Relaxed surfaces of Fe6Al2B (P-62m)

Miller indices refer to the conventional cell with roughly a = 6.4 Å, c = 2.9 Å. A slab's termination, or an adsorbate's site, needn't be the most stable one. Unless it was free, the lattice is the bulk crystal's, which may come from another functional.

A (10-10) slab (4 Al, 2 B and 12 Fe atoms, net moment 30.3 μB), relaxed in r2SCAN:
18
Lattice="2.8919 0 0 0 6.4349 0 0 0 23.741" pbc="T T F"
Al 0 3.225 7.019
Fe 1.446 1.128 7.165
Fe 0 5.678 7.789
Fe 1.446 4.073 9.01
B 1.446 0.006 9.124
Fe 0 1.57 9.069
Fe 0 5.665 10.432
Al 0 3.231 10.923
Fe 1.446 1.163 11.092
Fe 1.446 4.381 12.649
Al 0 0.014 12.818
Fe 0 2.447 13.309
B 1.446 3.224 14.617
Fe 1.446 0.856 14.731
Fe 0 4.787 14.672
Fe 0 2.46 15.952
Fe 1.446 4.346 16.576
Al 0 0.007 16.722

A (10-10) slab with O added as an adsorbate (12 Al, 6 B, 36 Fe and 1 O atoms, net moment 91 μB), relaxed in r2SCAN with the first 27 atoms held:
55
Lattice="2.8919 6.4349 0 -5.7839 6.4349 0 0 0 23.741" pbc="T T F"
Al -2.892 3.225 5.769
Al 0 3.225 5.769
Al -2.892 9.66 5.769
Fe -4.338 7.563 5.915
Fe -1.446 7.563 5.915
Fe 1.446 7.563 5.915
Fe -2.892 5.678 6.539
Fe 0 5.678 6.539
Fe -2.892 12.113 6.539
Fe 0 1.57 7.819
Fe -1.446 4.073 7.76
Fe 1.446 4.073 7.76
Fe -2.892 8.005 7.819
Fe 0 8.005 7.819
Fe -1.446 10.508 7.76
B -4.338 6.441 7.874
B -1.446 6.441 7.874
B 1.446 6.441 7.874
Fe -2.892 5.665 9.182
Fe 0 5.665 9.182
Fe -2.892 12.1 9.182
Al -2.892 3.231 9.673
Al 0 3.231 9.673
Al -2.892 9.666 9.673
Fe -4.338 7.598 9.842
Fe -1.446 7.598 9.842
Fe 1.446 7.598 9.842
Fe -1.443 4.395 11.384
Fe 1.447 4.394 11.416
Fe -1.452 10.828 11.382
Al 0.005 0.019 11.57
Al -0.002 6.45 11.564
Al -2.893 6.47 11.569
Fe -0.011 8.888 12.036
Fe 0.018 2.46 12.056
Fe -2.909 8.897 12.082
B -1.445 3.233 13.338
B -1.444 9.676 13.342
B 1.438 3.265 13.402
Fe -2.889 4.792 13.386
Fe 1.442 7.32 13.428
Fe -0.012 4.813 13.453
Fe -4.344 7.265 13.513
Fe -1.431 7.262 13.502
Fe -2.888 11.24 13.454
Fe -0.014 2.456 14.67
Fe -2.881 8.898 14.691
Fe -0.004 8.886 14.657
Fe -1.482 4.309 15.311
Fe -1.405 10.758 15.305
Fe 1.44 4.296 15.385
Al -0.02 0.045 15.509
Al -2.879 6.408 15.486
Al 0.018 6.489 15.525
O 1.449 5.949 16.483

A (10-10) slab (12 Al, 6 B and 36 Fe atoms, net moment 90.9 μB), relaxed in r2SCAN with the first 27 atoms held:
54
Lattice="2.8919 6.4349 0 -5.7839 6.4349 0 0 0 23.741" pbc="T T F"
Al -2.892 3.225 5.769
Al 0 3.225 5.769
Al -2.892 9.66 5.769
Fe -4.338 7.563 5.915
Fe -1.446 7.563 5.915
Fe 1.446 7.563 5.915
Fe -2.892 5.678 6.539
Fe 0 5.678 6.539
Fe -2.892 12.113 6.539
Fe 0 1.57 7.819
Fe -1.446 4.073 7.76
Fe 1.446 4.073 7.76
Fe -2.892 8.005 7.819
Fe 0 8.005 7.819
Fe -1.446 10.508 7.76
B -4.338 6.441 7.874
B -1.446 6.441 7.874
B 1.446 6.441 7.874
Fe -2.892 5.665 9.182
Fe 0 5.665 9.182
Fe -2.892 12.1 9.182
Al -2.892 3.231 9.673
Al 0 3.231 9.673
Al -2.892 9.666 9.673
Fe -4.338 7.598 9.842
Fe -1.446 7.598 9.842
Fe 1.446 7.598 9.842
Fe -1.444 4.384 11.396
Fe 1.447 4.385 11.395
Fe -1.446 10.818 11.396
Al 0.001 0.016 11.568
Al -2.89 6.454 11.569
Al 0.002 6.451 11.567
Fe 0.003 2.448 12.057
Fe -2.893 8.883 12.06
Fe -0.001 8.881 12.054
B -1.444 3.222 13.361
B 1.448 3.223 13.366
Fe -2.891 4.785 13.415
Fe 0.001 4.787 13.418
B -1.442 9.656 13.363
Fe -2.89 11.22 13.418
Fe -4.337 7.283 13.486
Fe -1.441 7.282 13.485
Fe 1.449 7.289 13.478
Fe -0.001 2.456 14.696
Fe -2.889 8.89 14.699
Fe 0.003 8.89 14.696
Fe -1.444 4.339 15.323
Fe 1.447 4.339 15.322
Fe -1.442 10.774 15.322
Al 0.001 0.001 15.474
Al -2.89 6.431 15.469
Al 0.008 6.44 15.477

A (11-20) slab (8 Al, 4 B and 24 Fe atoms, net moment 60.1 μB), relaxed in r2SCAN with the first 15 atoms held:
36
Lattice="2.8919 0 0 0 11.1456 0 0 0 26.0997" pbc="T T F"
Fe 1.446 3.559 10.663
Fe 1.446 7.587 10.663
Fe 1.446 0 10.934
Al 0 1.858 11.826
B 1.446 5.573 11.826
Al 0 9.288 11.826
Fe 0 4.241 12.595
Fe 0 6.905 12.595
Fe 0 0 13.505
Fe 1.446 2.014 13.88
Fe 1.446 9.131 13.88
Fe 1.446 5.573 14.151
B 1.446 0 15.043
Al 0 3.715 15.043
Al 0 7.43 15.043
Fe 0 0 7.04
Fe 1.446 1.877 7.487
Fe 1.446 9.268 7.487
Fe 1.446 5.573 8.314
Al 0 3.643 8.492
Al 0 7.503 8.492
B 1.446 0 8.622
Fe 0 1.325 9.389
Fe 0 9.82 9.389
Fe 0 5.573 10.259
Fe 0 1.34 15.834
Fe 0 9.805 15.834
Fe 0 5.573 16.627
Fe 1.446 3.476 17.135
Fe 1.446 7.67 17.135
Fe 1.446 0 17.332
B 1.446 5.573 18.072
Al 0 1.765 18.398
Al 0 9.381 18.398
Fe 0 4.346 18.94
Fe 0 6.799 18.94

A (21-30) slab (10 Al, 5 B and 30 Fe atoms, net moment 75.5 μB), relaxed in r2SCAN with the first 21 atoms held:
45
Lattice="2.8919 0 0 0 17.0251 0 0 0 26.3715" pbc="T T F"
Fe 1.446 0.44 10.876
Fe 0 7.534 11.202
Fe 0 11.87 11.295
Fe 1.446 13.919 11.283
Al 0 2.432 11.401
Fe 0 4.918 11.706
Fe 1.446 9.963 12.044
Al 0 15.809 12.103
B 1.446 12.161 12.805
Fe 1.446 6.52 12.983
Fe 0 13.614 13.309
Fe 0 0.925 13.401
Fe 1.446 2.974 13.389
Al 0 8.513 13.507
Fe 0 10.998 13.812
Al 0 4.864 14.209
Fe 1.446 16.044 14.15
B 1.446 1.216 14.911
Fe 1.446 12.6 15.089
Fe 0 2.67 15.415
Fe 1.446 9.055 15.495
Fe 0 16.669 7.118
Fe 1.446 1.643 7.168
Al 0 3.684 7.7
Fe 1.446 14.853 7.96
B 1.446 16.989 8.645
Fe 0 1.459 9.108
Fe 0 5.79 9.207
Al 0 13.111 9.173
Fe 1.446 7.799 9.283
Fe 0 15.793 9.645
Al 0 9.878 9.813
Fe 1.446 3.863 9.857
B 1.446 6.06 10.72
Fe 0 6.981 15.465
Al 0 14.561 15.75
Fe 0 0.059 15.914
Fe 1.446 5.014 16.279
Al 0 11.018 16.427
B 1.446 7.257 16.907
Fe 1.446 1.655 17.1
Fe 0 8.678 17.503
Al 0 3.583 17.902
Fe 0 6.161 17.968
Fe 1.446 7.681 19.162

A (11-21) slab (10 Al, 5 B and 30 Fe atoms, net moment 75.2 μB), relaxed in r2SCAN with the first 15 atoms held:
45
Lattice="7.0549 0 0 -1.7492 6.8346 0 0 0 23.8657" pbc="T T F"
B 0.593 0.764 10.296
Fe 1.887 2.431 10.343
Al 5.306 3.805 11.372
Al 2.371 6.083 11.372
Fe 3.899 1.739 11.67
Fe 0.718 4.209 11.67
Fe 1.887 0.258 11.886
Fe -0.218 1.892 11.886
Fe 4.838 6.232 11.851
B 1.778 2.291 12.447
Fe 3.072 3.958 12.494
Al 5.306 0.776 13.522
Al -0.564 5.332 13.522
Fe 5.085 3.266 13.82
Fe 1.903 5.736 13.82
Al 2.989 0.803 6.936
Al 0.037 3.095 6.936
Fe 5.463 1.164 7.452
Fe -0.227 5.581 7.452
Fe 4.808 4.011 7.609
Fe 2.694 5.653 7.609
Fe 2.364 3.045 7.801
B 4.743 6.11 7.985
Fe 0.757 0.975 8.167
Al 4.134 2.248 9.26
Al 1.153 4.562 9.26
Fe 2.704 0.207 9.514
Fe -0.47 2.671 9.514
Fe 5.68 0.344 9.707
Fe 3.656 4.709 9.684
Fe -1.075 5.588 9.707
Fe 3.07 1.715 14.042
Fe 0.9 3.4 14.042
Fe 0.712 0.917 14.054
B 2.925 3.768 14.544
Fe 4.228 5.447 14.535
Al 2.445 0 15.9
Fe 4.852 0.368 15.911
Al -0.606 2.369 15.9
Fe -0.847 4.792 15.911
Fe 1.88 2.422 16.035
Fe 4.172 3.306 16.154
Fe 2.168 4.861 16.154
Fe 0.111 0.143 16.409
B 4.177 5.38 16.62
